Relaxed structures from a DFT study of a free-standing (100) film of 7 cation layers cut from cubic (fluorite, Fm-3m) CeO2; bare

They can include metastable forms, forms that only their symmetry keeps from distorting, and reference structures, such as a clean host or a free molecule. Many lattices were held, and may come from another functional. Learned potentials proposed many of the starting structures, and made any amorphous part.

A film (14 Ce and 28 O atoms), relaxed in r2SCAN+rVV10:
42
Lattice="5.4268 0 0 0 5.4268 0 0 0 32.4" pbc="T T F"
O 4.076 1.353 6.996
O 1.363 4.067 6.996
Ce 2.717 2.713 8.014
Ce 0.004 5.426 8.014
O 1.359 1.357 9.156
O 4.072 4.071 9.156
O 4.072 1.358 9.593
O 1.358 4.071 9.593
Ce 2.716 0 10.761
Ce 0.002 2.714 10.761
O 1.359 1.357 12.017
O 4.072 4.07 12.017
O 4.072 1.357 12.225
O 1.359 4.07 12.225
Ce 0.002 0 13.484
Ce 2.715 2.714 13.484
O 1.358 1.357 14.778
O 4.071 4.07 14.778
O 4.071 1.357 14.905
O 1.358 4.07 14.905
Ce 2.714 0 16.2
Ce 0.001 2.714 16.2
O 1.357 1.357 17.495
O 4.071 4.07 17.495
O 4.071 1.357 17.622
O 1.357 4.07 17.622
Ce 0 0 18.916
Ce 2.713 2.713 18.916
O 1.356 1.357 20.175
O 4.07 4.07 20.175
O 4.07 1.356 20.384
O 1.356 4.07 20.384
Ce 2.713 0 21.639
Ce 5.426 2.713 21.639
O 1.356 1.356 22.807
O 4.069 4.07 22.807
O 4.069 1.356 23.244
O 1.356 4.069 23.244
Ce 2.711 2.712 24.386
Ce 5.425 5.425 24.386
O 1.353 1.353 25.404
O 4.066 4.067 25.404

A film (14 Ce and 28 O atoms), relaxed in r2SCAN+rVV10:
42
Lattice="5.4268 0 0 0 5.4268 0 0 0 32.4" pbc="T T F"
O 1.362 1.353 7.001
O 4.075 4.066 7.001
Ce 2.719 2.71 8.02
Ce 0.005 5.423 8.02
O 4.075 1.353 9.167
O 1.361 4.066 9.167
O 1.361 1.353 9.592
O 4.074 4.066 9.592
Ce 0.005 2.71 10.766
Ce 2.718 5.424 10.766
O 4.075 1.354 12.037
O 1.361 4.067 12.037
O 1.361 1.354 12.211
O 4.075 4.067 12.211
Ce 2.718 2.711 13.486
Ce 0.005 5.424 13.486
O 4.075 1.354 14.819
O 1.361 4.068 14.819
O 1.361 1.354 14.866
O 4.075 4.068 14.866
Ce 0.005 2.711 16.2
Ce 2.718 5.425 16.2
O 1.361 1.355 17.533
O 4.074 4.068 17.533
O 4.074 1.355 17.581
O 1.361 4.068 17.581
Ce 2.718 2.712 18.913
Ce 0.004 5.425 18.913
O 1.36 1.355 20.188
O 4.074 4.069 20.188
O 4.074 1.355 20.362
O 1.36 4.069 20.362
Ce 0.003 2.712 21.634
Ce 2.717 5.426 21.634
O 1.36 1.356 22.807
O 4.073 4.069 22.807
O 4.073 1.355 23.233
O 1.36 4.069 23.233
Ce 2.716 2.711 24.38
Ce 0.003 5.424 24.38
O 1.359 1.35 25.399
O 4.073 4.064 25.399

A film (14 Ce and 28 O atoms), relaxed in r2SCAN+rVV10:
42
Lattice="5.4268 0 0 0 5.4268 0 0 0 32.3" pbc="T T F"
O 1.364 1.34 7.012
O 4.077 4.054 7.011
Ce 2.719 2.701 8.031
Ce 0.005 5.414 8.031
O 4.074 1.344 9.176
O 1.361 4.057 9.176
O 1.36 1.344 9.607
O 4.073 4.057 9.605
Ce 0.004 2.702 10.777
Ce 2.717 5.415 10.777
O 4.073 1.346 12.04
O 1.36 4.06 12.042
O 1.36 1.346 12.235
O 4.073 4.06 12.23
Ce 2.718 2.704 13.499
Ce 0.002 5.417 13.499
O 4.073 1.348 14.809
O 1.36 4.061 14.817
O 1.359 1.348 14.906
O 4.073 4.061 14.897
Ce 0.006 2.705 16.216
Ce 2.713 5.418 16.216
O 4.074 1.348 17.541
O 1.36 1.349 17.607
O 1.358 4.062 17.564
O 4.071 4.062 17.58
Ce 2.734 2.706 18.93
Ce 5.411 5.419 18.93
O 4.061 1.353 20.249
O 1.348 1.345 20.331
O 1.369 4.059 20.309
O 4.084 4.066 20.267
Ce 0.048 2.705 21.649
Ce 2.669 5.417 21.649
O 4.161 1.33 22.894
O 3.981 4.044 22.901
O 1.418 1.354 23.122
O 1.299 4.069 23.106
Ce 2.935 2.554 24.344
Ce 5.213 5.269 24.342
O 3.449 0.726 25.289
O 4.704 3.438 25.288
